Relaxed structures from a DFT study of the reaction SiH2CH3* → SiH2* + CH3* (decomposition of an adsorbed fragment; the group's CH3 moves to a surface Si atom that is bonded to its site, and its Si atom bonds to a surface Si atom that is bonded to its site) at neighbouring atoms of two dimers in one row (Si-SiH2CH3 and Si-H) on otherwise clean Si(001)-2×1

They can include metastable forms and reference structures, such as a clean host or a free molecule. Learned potentials proposed many of the starting structures, and made any amorphous part.

A slab (CH38Si113), relaxed in r2SCAN+rVV10 with the first 64 atoms held:
152
Lattice="15.3748 0 0 0 15.3748 0 0 0 25" pbc="T T F"
H 1.922 0.789 6
H 5.766 0.789 6
H 9.609 0.789 6
H 13.453 0.789 6
H 1.922 3.055 6
H 5.766 3.055 6
H 9.609 3.055 6
H 13.453 3.055 6
H 1.922 4.633 6
H 5.766 4.633 6
H 9.609 4.633 6
H 13.453 4.633 6
H 1.922 6.899 6
H 5.766 6.899 6
H 9.609 6.899 6
H 13.453 6.899 6
H 1.922 8.476 6
H 5.766 8.476 6
H 9.609 8.476 6
H 13.453 8.476 6
H 1.922 10.742 6
H 5.766 10.742 6
H 9.609 10.742 6
H 13.453 10.742 6
H 1.922 12.32 6
H 5.766 12.32 6
H 9.609 12.32 6
H 13.453 12.32 6
H 1.922 14.586 6
H 5.766 14.586 6
H 9.609 14.586 6
H 13.453 14.586 6
Si 1.922 1.922 6.968
Si 5.766 1.922 6.968
Si 9.609 1.922 6.968
Si 13.453 1.922 6.968
Si 1.922 5.766 6.968
Si 5.766 5.766 6.968
Si 9.609 5.766 6.968
Si 13.453 5.766 6.968
Si 1.922 9.609 6.968
Si 5.766 9.609 6.968
Si 9.609 9.609 6.968
Si 13.453 9.609 6.968
Si 1.922 13.453 6.968
Si 5.766 13.453 6.968
Si 9.609 13.453 6.968
Si 13.453 13.453 6.968
Si 0 1.922 8.327
Si 3.844 1.922 8.327
Si 7.687 1.922 8.327
Si 11.531 1.922 8.327
Si 0 5.766 8.327
Si 3.844 5.766 8.327
Si 7.687 5.766 8.327
Si 11.531 5.766 8.327
Si 0 9.609 8.327
Si 3.844 9.609 8.327
Si 7.687 9.609 8.327
Si 11.531 9.609 8.327
Si 0 13.453 8.327
Si 3.844 13.453 8.327
Si 7.687 13.453 8.327
Si 11.531 13.453 8.327
Si 3.901 0.002 9.677
Si 7.67 0.001 9.684
Si 11.585 -0.001 9.688
Si 15.353 0.001 9.686
Si 3.865 3.843 9.686
Si 7.628 3.845 9.685
Si 11.546 3.842 9.685
Si 15.316 3.842 9.678
Si 3.905 7.686 9.678
Si 7.668 7.688 9.685
Si 11.582 7.69 9.687
Si 15.357 7.687 9.685
Si 3.865 11.531 9.684
Si 7.64 11.528 9.688
Si 11.554 11.53 9.683
Si 15.316 11.533 9.679
Si 1.95 0.001 10.939
Si 1.894 3.844 10.939
Si 9.582 3.844 10.949
Si 1.953 7.686 10.94
Si 1.895 11.532 10.938
Si 9.628 7.694 10.955
Si 9.598 11.515 10.955
Si 9.63 15.368 10.956
Si 5.786 0.01 11.129
Si 13.475 0 11.145
Si 5.741 3.848 11.145
Si 13.43 3.836 11.13
Si 5.786 7.682 11.136
Si 13.476 7.689 11.135
Si 5.745 11.529 11.137
Si 13.434 11.538 11.135
Si 1.92 1.922 12.266
Si 9.604 1.921 12.28
Si 1.926 5.765 12.268
Si 9.578 5.769 12.263
Si 1.924 9.61 12.264
Si 9.603 9.605 12.294
Si 9.637 13.438 12.267
Si 1.921 13.454 12.265
Si 5.764 1.923 12.55
Si 13.472 5.758 12.529
Si 5.76 9.605 12.539
Si 13.468 9.614 12.535
Si 5.749 13.464 12.526
Si 13.452 1.925 12.552
Si 5.776 5.767 12.557
Si 13.449 13.454 12.554
Si 3.736 1.818 13.801
Si 11.426 1.82 13.812
Si 0.106 2.03 13.803
Si 7.784 2.039 13.818
Si 0.111 5.654 13.802
Si 7.812 5.717 13.794
Si 11.438 5.797 13.756
Si 3.744 5.875 13.803
Si 3.739 9.501 13.798
Si 7.786 9.599 13.781
Si 11.446 9.612 13.78
Si 0.111 9.721 13.798
Si 0.106 13.346 13.8
Si 7.783 13.421 13.751
Si 11.417 13.523 13.799
Si 3.735 13.567 13.8
Si 0.991 0 14.535
Si 8.714 0.033 14.537
Si 2.854 3.848 14.537
Si 10.496 3.822 14.542
Si 0.988 7.688 14.53
Si 2.858 11.533 14.531
Si 10.752 7.695 14.939
Si 10.813 11.553 14.915
Si 8.351 7.668 15.012
Si 8.423 11.524 14.992
Si 8.277 3.874 15.238
Si 10.927 15.363 15.234
Si 3.215 0.004 15.262
Si 0.629 3.842 15.265
Si 3.209 7.689 15.256
Si 0.635 11.533 15.258
H 7.887 11.566 16.382
H 6.192 6.938 17.153
Si 7.528 7.594 17.21
H 7.326 8.99 17.689
H 8.841 5.648 17.997
C 8.689 6.67 18.349
H 9.66 7.165 18.394
H 8.278 6.627 19.36

A slab (CH38Si113), relaxed in r2SCAN+rVV10 with the first 64 atoms held:
152
Lattice="15.3748 0 0 0 15.3748 0 0 0 25" pbc="T T F"
H 1.922 0.789 6
H 5.766 0.789 6
H 9.609 0.789 6
H 13.453 0.789 6
H 1.922 3.055 6
H 5.766 3.055 6
H 9.609 3.055 6
H 13.453 3.055 6
H 1.922 4.633 6
H 5.766 4.633 6
H 9.609 4.633 6
H 13.453 4.633 6
H 1.922 6.899 6
H 5.766 6.899 6
H 9.609 6.899 6
H 13.453 6.899 6
H 1.922 8.476 6
H 5.766 8.476 6
H 9.609 8.476 6
H 13.453 8.476 6
H 1.922 10.742 6
H 5.766 10.742 6
H 9.609 10.742 6
H 13.453 10.742 6
H 1.922 12.32 6
H 5.766 12.32 6
H 9.609 12.32 6
H 13.453 12.32 6
H 1.922 14.586 6
H 5.766 14.586 6
H 9.609 14.586 6
H 13.453 14.586 6
Si 1.922 1.922 6.968
Si 5.766 1.922 6.968
Si 9.609 1.922 6.968
Si 13.453 1.922 6.968
Si 1.922 5.766 6.968
Si 5.766 5.766 6.968
Si 9.609 5.766 6.968
Si 13.453 5.766 6.968
Si 1.922 9.609 6.968
Si 5.766 9.609 6.968
Si 9.609 9.609 6.968
Si 13.453 9.609 6.968
Si 1.922 13.453 6.968
Si 5.766 13.453 6.968
Si 9.609 13.453 6.968
Si 13.453 13.453 6.968
Si 0 1.922 8.327
Si 3.844 1.922 8.327
Si 7.687 1.922 8.327
Si 11.531 1.922 8.327
Si 0 5.766 8.327
Si 3.844 5.766 8.327
Si 7.687 5.766 8.327
Si 11.531 5.766 8.327
Si 0 9.609 8.327
Si 3.844 9.609 8.327
Si 7.687 9.609 8.327
Si 11.531 9.609 8.327
Si 0 13.453 8.327
Si 3.844 13.453 8.327
Si 7.687 13.453 8.327
Si 11.531 13.453 8.327
Si 3.901 0.004 9.685
Si 7.667 0.002 9.697
Si 11.547 0.006 9.715
Si 15.339 0.001 9.692
Si 3.863 3.836 9.676
Si 7.637 3.841 9.674
Si 11.577 3.831 9.66
Si 15.329 3.841 9.671
Si 3.895 7.694 9.666
Si 7.67 7.692 9.678
Si 11.596 7.703 9.674
Si 15.359 7.69 9.683
Si 3.872 11.528 9.694
Si 7.643 11.527 9.699
Si 11.535 11.522 9.698
Si 15.314 11.53 9.678
Si 1.941 0 10.938
Si 1.901 3.843 10.938
Si 9.617 3.807 10.893
Si 1.953 7.688 10.939
Si 9.642 7.728 10.926
Si 1.893 11.531 10.938
Si 9.593 0.019 11.025
Si 9.584 11.503 11
Si 5.786 0.009 11.15
Si 5.739 3.826 11.119
Si 13.451 3.84 11.116
Si 5.773 7.702 11.106
Si 13.482 7.695 11.133
Si 13.429 11.529 11.133
Si 13.453 0.006 11.154
Si 5.755 11.521 11.161
Si 9.715 5.757 12.107
Si 1.913 1.922 12.265
Si 9.565 1.973 12.338
Si 1.945 5.765 12.265
Si 1.917 9.61 12.265
Si 9.588 13.436 12.31
Si 1.915 13.453 12.265
Si 9.569 9.576 12.356
Si 5.748 5.767 12.464
Si 13.493 5.761 12.511
Si 13.455 9.611 12.547
Si 13.454 13.445 12.547
Si 5.761 1.934 12.573
Si 13.444 1.94 12.552
Si 5.765 9.586 12.57
Si 5.751 13.457 12.552
Si 7.872 5.763 13.465
Si 11.449 5.75 13.692
Si 3.724 1.814 13.799
Si 0.1 2.039 13.802
Si 11.407 1.994 13.8
Si 0.124 5.658 13.788
Si 3.766 5.874 13.799
Si 3.729 9.498 13.8
Si 11.432 9.595 13.811
Si 0.104 9.719 13.804
Si 0.102 13.344 13.802
Si 7.77 13.422 13.807
Si 11.427 13.428 13.798
Si 3.726 13.564 13.803
Si 7.757 2.033 13.897
Si 7.757 9.524 13.898
Si 0.977 0.004 14.533
Si 2.863 3.851 14.533
Si 0.995 7.689 14.53
Si 2.851 11.53 14.536
Si 8.45 0.018 14.881
Si 10.751 0.02 14.863
Si 10.792 7.627 14.907
Si 10.82 3.923 15.024
Si 8.416 4.068 14.995
Si 8.405 7.48 14.979
Si 8.376 11.499 15.045
Si 10.777 11.512 14.973
Si 3.199 0.003 15.261
Si 0.638 3.853 15.258
Si 3.218 7.684 15.257
Si 0.628 11.532 15.263
H 6.139 5.781 16.398
H 7.873 11.545 16.448
Si 7.629 5.78 16.491
H 12.622 3.96 16.732
C 11.53 3.986 16.767
H 11.225 4.905 17.272
H 11.184 3.135 17.356
H 8.002 5.787 17.936

A slab (CH38Si113), relaxed in r2SCAN+rVV10 with the first 64 atoms held:
152
Lattice="15.3748 0 0 0 15.3748 0 0 0 25" pbc="T T F"
H 1.922 0.789 6
H 5.766 0.789 6
H 9.609 0.789 6
H 13.453 0.789 6
H 1.922 3.055 6
H 5.766 3.055 6
H 9.609 3.055 6
H 13.453 3.055 6
H 1.922 4.633 6
H 5.766 4.633 6
H 9.609 4.633 6
H 13.453 4.633 6
H 1.922 6.899 6
H 5.766 6.899 6
H 9.609 6.899 6
H 13.453 6.899 6
H 1.922 8.476 6
H 5.766 8.476 6
H 9.609 8.476 6
H 13.453 8.476 6
H 1.922 10.742 6
H 5.766 10.742 6
H 9.609 10.742 6
H 13.453 10.742 6
H 1.922 12.32 6
H 5.766 12.32 6
H 9.609 12.32 6
H 13.453 12.32 6
H 1.922 14.586 6
H 5.766 14.586 6
H 9.609 14.586 6
H 13.453 14.586 6
Si 1.922 1.922 6.968
Si 5.766 1.922 6.968
Si 9.609 1.922 6.968
Si 13.453 1.922 6.968
Si 1.922 5.766 6.968
Si 5.766 5.766 6.968
Si 9.609 5.766 6.968
Si 13.453 5.766 6.968
Si 1.922 9.609 6.968
Si 5.766 9.609 6.968
Si 9.609 9.609 6.968
Si 13.453 9.609 6.968
Si 1.922 13.453 6.968
Si 5.766 13.453 6.968
Si 9.609 13.453 6.968
Si 13.453 13.453 6.968
Si 0 1.922 8.327
Si 3.844 1.922 8.327
Si 7.687 1.922 8.327
Si 11.531 1.922 8.327
Si 0 5.766 8.327
Si 3.844 5.766 8.327
Si 7.687 5.766 8.327
Si 11.531 5.766 8.327
Si 0 9.609 8.327
Si 3.844 9.609 8.327
Si 7.687 9.609 8.327
Si 11.531 9.609 8.327
Si 0 13.453 8.327
Si 3.844 13.453 8.327
Si 7.687 13.453 8.327
Si 11.531 13.453 8.327
Si 3.899 0.001 9.678
Si 7.671 0 9.691
Si 11.567 0 9.699
Si 15.348 -0.001 9.687
Si 3.866 3.843 9.685
Si 7.635 3.843 9.682
Si 11.555 3.842 9.678
Si 15.321 3.844 9.673
Si 3.899 7.687 9.677
Si 7.67 7.687 9.688
Si 11.57 7.687 9.695
Si 15.349 7.687 9.688
Si 3.868 11.532 9.684
Si 7.643 11.533 9.686
Si 11.562 11.532 9.673
Si 15.324 11.532 9.673
Si 1.946 0 10.938
Si 1.895 3.844 10.937
Si 9.594 3.842 10.937
Si 1.947 7.687 10.939
Si 1.898 11.531 10.938
Si 9.609 11.533 10.937
Si 9.616 0 10.991
Si 9.618 7.685 10.98
Si 5.782 0.002 11.131
Si 13.466 -0.001 11.143
Si 5.746 3.843 11.137
Si 13.44 3.844 11.121
Si 5.782 7.686 11.129
Si 13.467 7.687 11.143
Si 5.749 11.532 11.136
Si 13.443 11.532 11.121
Si 1.919 1.923 12.264
Si 9.604 1.943 12.288
Si 9.611 5.742 12.274
Si 1.92 5.765 12.265
Si 1.922 9.609 12.266
Si 9.609 9.63 12.269
Si 9.611 13.432 12.289
Si 1.923 13.453 12.264
Si 5.751 1.921 12.544
Si 13.462 1.931 12.536
Si 5.755 5.766 12.54
Si 13.458 5.756 12.538
Si 5.755 9.607 12.536
Si 13.463 9.621 12.535
Si 13.469 13.442 12.539
Si 5.754 13.457 12.54
Si 3.73 1.815 13.8
Si 0.105 2.033 13.798
Si 7.776 1.951 13.793
Si 11.43 1.966 13.768
Si 0.104 5.655 13.797
Si 7.792 5.735 13.768
Si 11.422 5.718 13.769
Si 3.735 5.876 13.801
Si 3.737 9.501 13.799
Si 7.794 9.641 13.759
Si 11.427 9.635 13.764
Si 0.107 9.72 13.799
Si 0.112 13.34 13.799
Si 7.785 13.426 13.775
Si 11.445 13.425 13.788
Si 3.734 13.563 13.8
Si 0.985 0 14.53
Si 2.853 3.846 14.538
Si 0.985 7.687 14.529
Si 2.856 11.531 14.534
Si 10.776 0.009 14.857
Si 8.393 7.692 14.891
Si 10.835 7.679 14.896
Si 8.464 15.373 14.861
Si 8.441 3.849 14.983
Si 8.394 11.529 15.018
Si 10.792 11.525 14.98
Si 10.847 3.841 15.06
Si 3.207 0.002 15.259
Si 0.627 3.844 15.261
Si 3.208 7.689 15.258
Si 0.632 11.529 15.263
H 7.849 11.519 16.407
H 12.672 3.799 16.73
C 11.581 3.82 16.792
Si 9.604 7.727 16.865
H 11.25 2.934 17.336
H 11.284 4.706 17.354
H 9.585 6.523 17.734
H 9.613 8.987 17.651

A slab (CH38Si113), relaxed in r2SCAN+rVV10 with the first 64 atoms held:
152
Lattice="15.3748 0 0 0 15.3748 0 0 0 25" pbc="T T F"
H 1.922 0.789 6
H 5.766 0.789 6
H 9.609 0.789 6
H 13.453 0.789 6
H 1.922 3.055 6
H 5.766 3.055 6
H 9.609 3.055 6
H 13.453 3.055 6
H 1.922 4.633 6
H 5.766 4.633 6
H 9.609 4.633 6
H 13.453 4.633 6
H 1.922 6.899 6
H 5.766 6.899 6
H 9.609 6.899 6
H 13.453 6.899 6
H 1.922 8.476 6
H 5.766 8.476 6
H 9.609 8.476 6
H 13.453 8.476 6
H 1.922 10.742 6
H 5.766 10.742 6
H 9.609 10.742 6
H 13.453 10.742 6
H 1.922 12.32 6
H 5.766 12.32 6
H 9.609 12.32 6
H 13.453 12.32 6
H 1.922 14.586 6
H 5.766 14.586 6
H 9.609 14.586 6
H 13.453 14.586 6
Si 1.922 1.922 6.968
Si 5.766 1.922 6.968
Si 9.609 1.922 6.968
Si 13.453 1.922 6.968
Si 1.922 5.766 6.968
Si 5.766 5.766 6.968
Si 9.609 5.766 6.968
Si 13.453 5.766 6.968
Si 1.922 9.609 6.968
Si 5.766 9.609 6.968
Si 9.609 9.609 6.968
Si 13.453 9.609 6.968
Si 1.922 13.453 6.968
Si 5.766 13.453 6.968
Si 9.609 13.453 6.968
Si 13.453 13.453 6.968
Si 0 1.922 8.327
Si 3.844 1.922 8.327
Si 7.687 1.922 8.327
Si 11.531 1.922 8.327
Si 0 5.766 8.327
Si 3.844 5.766 8.327
Si 7.687 5.766 8.327
Si 11.531 5.766 8.327
Si 0 9.609 8.327
Si 3.844 9.609 8.327
Si 7.687 9.609 8.327
Si 11.531 9.609 8.327
Si 0 13.453 8.327
Si 3.844 13.453 8.327
Si 7.687 13.453 8.327
Si 11.531 13.453 8.327
Si 3.898 0 9.676
Si 7.669 -0.001 9.689
Si 11.566 -0.001 9.699
Si 15.347 0 9.689
Si 3.868 3.843 9.685
Si 7.639 3.844 9.683
Si 11.561 3.844 9.673
Si 15.324 3.844 9.673
Si 3.898 7.687 9.676
Si 7.668 7.687 9.688
Si 11.566 7.687 9.698
Si 15.347 7.687 9.689
Si 3.869 11.531 9.686
Si 7.642 11.533 9.686
Si 11.56 11.532 9.676
Si 15.325 11.532 9.673
Si 1.946 0.001 10.938
Si 1.898 3.844 10.939
Si 9.604 3.848 10.93
Si 1.947 7.688 10.938
Si 1.899 11.531 10.939
Si 9.606 11.534 10.942
Si 9.614 7.683 10.984
Si 9.615 15.37 10.987
Si 5.78 -0.001 11.127
Si 13.464 0 11.147
Si 5.749 3.844 11.138
Si 13.443 3.843 11.12
Si 5.78 7.687 11.127
Si 13.464 7.686 11.145
Si 5.75 11.531 11.139
Si 13.443 11.533 11.12
Si 1.922 1.922 12.265
Si 9.607 1.945 12.267
Si 9.608 5.739 12.282
Si 1.923 5.766 12.265
Si 1.923 9.609 12.266
Si 9.604 9.629 12.271
Si 9.608 13.433 12.297
Si 1.924 13.454 12.264
Si 5.756 1.916 12.536
Si 13.464 1.934 12.539
Si 5.76 5.77 12.54
Si 13.463 5.751 12.539
Si 5.758 9.605 12.538
Si 13.466 9.623 12.534
Si 13.469 13.443 12.542
Si 5.755 13.457 12.541
Si 3.737 1.813 13.798
Si 0.109 2.033 13.801
Si 7.792 1.954 13.763
Si 11.428 1.961 13.765
Si 0.109 5.654 13.799
Si 7.795 5.725 13.774
Si 11.431 5.727 13.775
Si 3.739 5.877 13.799
Si 3.738 9.499 13.8
Si 7.795 9.633 13.768
Si 11.428 9.642 13.756
Si 0.108 9.72 13.8
Si 0.113 13.341 13.801
Si 7.782 13.426 13.785
Si 11.446 13.421 13.794
Si 3.735 13.564 13.8
Si 0.988 0.001 14.534
Si 2.858 3.845 14.53
Si 0.986 7.687 14.532
Si 2.858 11.53 14.533
Si 10.756 0.007 14.846
Si 8.451 0.005 14.866
Si 8.399 7.681 14.901
Si 10.842 7.69 14.891
Si 10.761 3.843 14.98
Si 8.392 11.525 15.023
Si 10.79 11.523 14.983
Si 8.359 3.837 15.055
Si 3.213 0.002 15.261
Si 0.637 3.844 15.261
Si 3.211 7.688 15.261
Si 0.636 11.529 15.263
H 7.853 11.515 16.413
H 6.533 3.781 16.725
C 7.624 3.81 16.787
Si 9.633 7.727 16.867
H 7.961 2.926 17.332
H 7.913 4.699 17.348
H 9.651 6.523 17.736
H 9.633 8.988 17.652

A slab (CH38Si113), relaxed in r2SCAN+rVV10 with the first 64 atoms held:
152
Lattice="15.3748 0 0 0 15.3748 0 0 0 25" pbc="T T F"
H 1.922 0.789 6
H 5.766 0.789 6
H 9.609 0.789 6
H 13.453 0.789 6
H 1.922 3.055 6
H 5.766 3.055 6
H 9.609 3.055 6
H 13.453 3.055 6
H 1.922 4.633 6
H 5.766 4.633 6
H 9.609 4.633 6
H 13.453 4.633 6
H 1.922 6.899 6
H 5.766 6.899 6
H 9.609 6.899 6
H 13.453 6.899 6
H 1.922 8.476 6
H 5.766 8.476 6
H 9.609 8.476 6
H 13.453 8.476 6
H 1.922 10.742 6
H 5.766 10.742 6
H 9.609 10.742 6
H 13.453 10.742 6
H 1.922 12.32 6
H 5.766 12.32 6
H 9.609 12.32 6
H 13.453 12.32 6
H 1.922 14.586 6
H 5.766 14.586 6
H 9.609 14.586 6
H 13.453 14.586 6
Si 1.922 1.922 6.968
Si 5.766 1.922 6.968
Si 9.609 1.922 6.968
Si 13.453 1.922 6.968
Si 1.922 5.766 6.968
Si 5.766 5.766 6.968
Si 9.609 5.766 6.968
Si 13.453 5.766 6.968
Si 1.922 9.609 6.968
Si 5.766 9.609 6.968
Si 9.609 9.609 6.968
Si 13.453 9.609 6.968
Si 1.922 13.453 6.968
Si 5.766 13.453 6.968
Si 9.609 13.453 6.968
Si 13.453 13.453 6.968
Si 0 1.922 8.327
Si 3.844 1.922 8.327
Si 7.687 1.922 8.327
Si 11.531 1.922 8.327
Si 0 5.766 8.327
Si 3.844 5.766 8.327
Si 7.687 5.766 8.327
Si 11.531 5.766 8.327
Si 0 9.609 8.327
Si 3.844 9.609 8.327
Si 7.687 9.609 8.327
Si 11.531 9.609 8.327
Si 0 13.453 8.327
Si 3.844 13.453 8.327
Si 7.687 13.453 8.327
Si 11.531 13.453 8.327
Si 3.901 0.004 9.685
Si 7.67 0.003 9.697
Si 11.557 0.007 9.712
Si 15.34 0.001 9.691
Si 3.859 3.837 9.677
Si 7.631 3.842 9.671
Si 11.574 3.83 9.663
Si 15.323 3.84 9.674
Si 3.897 7.694 9.667
Si 7.671 7.692 9.679
Si 11.598 7.703 9.674
Si 15.361 7.69 9.682
Si 3.869 11.528 9.694
Si 7.639 11.525 9.696
Si 11.535 11.523 9.699
Si 15.311 11.531 9.681
Si 1.942 0 10.938
Si 1.897 3.842 10.939
Si 9.607 3.808 10.891
Si 1.954 7.688 10.938
Si 9.644 7.725 10.927
Si 1.891 11.533 10.939
Si 9.602 0.017 11.017
Si 9.579 11.495 10.994
Si 5.789 0.01 11.145
Si 5.737 3.829 11.118
Si 13.445 3.832 11.125
Si 5.776 7.703 11.109
Si 13.484 7.694 11.131
Si 13.426 11.535 11.14
Si 13.459 0.006 11.157
Si 5.753 11.52 11.159
Si 9.718 5.755 12.11
Si 1.912 1.921 12.266
Si 9.586 1.971 12.335
Si 1.946 5.765 12.265
Si 1.919 9.61 12.265
Si 9.614 13.43 12.296
Si 1.915 13.455 12.266
Si 9.573 9.573 12.358
Si 5.75 5.768 12.468
Si 13.495 5.76 12.509
Si 13.459 9.61 12.544
Si 5.75 13.46 12.545
Si 5.761 1.934 12.569
Si 13.43 1.933 12.566
Si 5.768 9.587 12.574
Si 13.441 13.452 12.559
Si 7.876 5.766 13.467
Si 11.454 5.742 13.691
Si 3.725 1.813 13.8
Si 11.392 1.932 13.828
Si 0.096 2.035 13.802
Si 0.125 5.658 13.788
Si 3.767 5.874 13.8
Si 3.731 9.498 13.801
Si 11.44 9.596 13.81
Si 0.106 9.719 13.803
Si 0.099 13.349 13.801
Si 7.775 13.407 13.791
Si 11.411 13.498 13.813
Si 3.727 13.566 13.804
Si 7.753 2.059 13.901
Si 7.763 9.529 13.903
Si 0.981 0.005 14.537
Si 2.863 3.85 14.533
Si 0.995 7.688 14.53
Si 2.852 11.531 14.535
Si 8.703 0.03 14.582
Si 10.8 7.625 14.904
Si 10.807 11.535 14.947
Si 10.852 3.901 15.016
Si 8.449 4.079 14.998
Si 8.412 7.481 14.982
Si 8.414 11.502 15.043
Si 10.916 0.019 15.15
Si 3.206 0.003 15.267
Si 0.637 3.851 15.257
Si 3.22 7.684 15.26
Si 0.63 11.535 15.257
H 6.153 5.772 16.398
H 7.9 11.571 16.441
Si 7.643 5.778 16.496
H 12.645 3.955 16.729
C 11.553 3.976 16.762
H 11.212 3.122 17.349
H 11.243 4.894 17.267
H 8.012 5.786 17.942

A slab (CH38Si113), relaxed in r2SCAN+rVV10 with the first 64 atoms held:
152
Lattice="15.3748 0 0 0 15.3748 0 0 0 25" pbc="T T F"
H 1.922 0.789 6
H 5.766 0.789 6
H 9.609 0.789 6
H 13.453 0.789 6
H 1.922 3.055 6
H 5.766 3.055 6
H 9.609 3.055 6
H 13.453 3.055 6
H 1.922 4.633 6
H 5.766 4.633 6
H 9.609 4.633 6
H 13.453 4.633 6
H 1.922 6.899 6
H 5.766 6.899 6
H 9.609 6.899 6
H 13.453 6.899 6
H 1.922 8.476 6
H 5.766 8.476 6
H 9.609 8.476 6
H 13.453 8.476 6
H 1.922 10.742 6
H 5.766 10.742 6
H 9.609 10.742 6
H 13.453 10.742 6
H 1.922 12.32 6
H 5.766 12.32 6
H 9.609 12.32 6
H 13.453 12.32 6
H 1.922 14.586 6
H 5.766 14.586 6
H 9.609 14.586 6
H 13.453 14.586 6
Si 1.922 1.922 6.968
Si 5.766 1.922 6.968
Si 9.609 1.922 6.968
Si 13.453 1.922 6.968
Si 1.922 5.766 6.968
Si 5.766 5.766 6.968
Si 9.609 5.766 6.968
Si 13.453 5.766 6.968
Si 1.922 9.609 6.968
Si 5.766 9.609 6.968
Si 9.609 9.609 6.968
Si 13.453 9.609 6.968
Si 1.922 13.453 6.968
Si 5.766 13.453 6.968
Si 9.609 13.453 6.968
Si 13.453 13.453 6.968
Si 0 1.922 8.327
Si 3.844 1.922 8.327
Si 7.687 1.922 8.327
Si 11.531 1.922 8.327
Si 0 5.766 8.327
Si 3.844 5.766 8.327
Si 7.687 5.766 8.327
Si 11.531 5.766 8.327
Si 0 9.609 8.327
Si 3.844 9.609 8.327
Si 7.687 9.609 8.327
Si 11.531 9.609 8.327
Si 0 13.453 8.327
Si 3.844 13.453 8.327
Si 7.687 13.453 8.327
Si 11.531 13.453 8.327
Si 3.898 0.001 9.675
Si 7.674 0 9.688
Si 11.579 0 9.694
Si 15.35 0 9.686
Si 3.862 3.843 9.686
Si 7.632 3.844 9.68
Si 11.553 3.842 9.68
Si 15.316 3.842 9.676
Si 3.901 7.687 9.679
Si 7.672 7.686 9.69
Si 11.569 7.687 9.698
Si 15.35 7.687 9.686
Si 3.865 11.532 9.685
Si 7.638 11.531 9.683
Si 11.561 11.533 9.676
Si 15.319 11.533 9.677
Si 1.947 0 10.937
Si 1.892 3.843 10.94
Si 9.587 3.845 10.935
Si 1.948 7.687 10.938
Si 1.895 11.531 10.94
Si 9.602 11.526 10.934
Si 9.626 -0.001 10.975
Si 9.617 7.683 10.986
Si 5.784 0.002 11.123
Si 13.474 0 11.146
Si 5.744 3.846 11.136
Si 13.435 3.836 11.13
Si 5.785 7.687 11.133
Si 13.469 7.687 11.141
Si 5.747 11.531 11.136
Si 13.438 11.54 11.13
Si 1.919 1.92 12.265
Si 9.636 1.94 12.274
Si 9.612 5.738 12.283
Si 1.921 5.766 12.266
Si 1.924 9.608 12.266
Si 9.612 9.629 12.276
Si 9.641 13.43 12.274
Si 1.922 13.455 12.265
Si 5.749 1.918 12.535
Si 5.757 5.765 12.545
Si 13.46 5.756 12.535
Si 5.759 9.61 12.541
Si 13.466 9.621 12.533
Si 5.752 13.463 12.532
Si 13.446 1.922 12.55
Si 13.451 13.452 12.553
Si 3.732 1.813 13.801
Si 11.415 1.886 13.797
Si 0.102 2.026 13.797
Si 7.779 1.973 13.778
Si 0.105 5.656 13.797
Si 7.793 5.735 13.779
Si 11.429 5.711 13.77
Si 3.734 5.878 13.802
Si 3.738 9.5 13.8
Si 11.436 9.641 13.766
Si 0.109 9.719 13.799
Si 7.799 9.65 13.767
Si 0.107 13.346 13.799
Si 7.788 13.418 13.762
Si 11.425 13.509 13.807
Si 3.736 13.567 13.801
Si 0.989 0 14.536
Si 8.762 0.01 14.531
Si 2.855 3.847 14.534
Si 0.985 7.687 14.533
Si 2.859 11.532 14.531
Si 8.399 7.696 14.896
Si 10.843 7.679 14.894
Si 8.482 3.847 14.979
Si 10.889 3.812 15.047
Si 8.432 11.539 15.02
Si 10.822 11.556 14.954
Si 10.967 0.011 15.189
Si 3.215 0.002 15.267
Si 0.632 3.841 15.253
Si 3.21 7.69 15.264
Si 0.637 11.533 15.256
H 7.875 11.556 16.402
H 12.701 3.799 16.725
C 11.61 3.809 16.783
Si 9.619 7.72 16.867
H 11.287 2.92 17.328
H 11.303 4.695 17.341
H 9.597 6.506 17.722
H 9.628 8.972 17.665
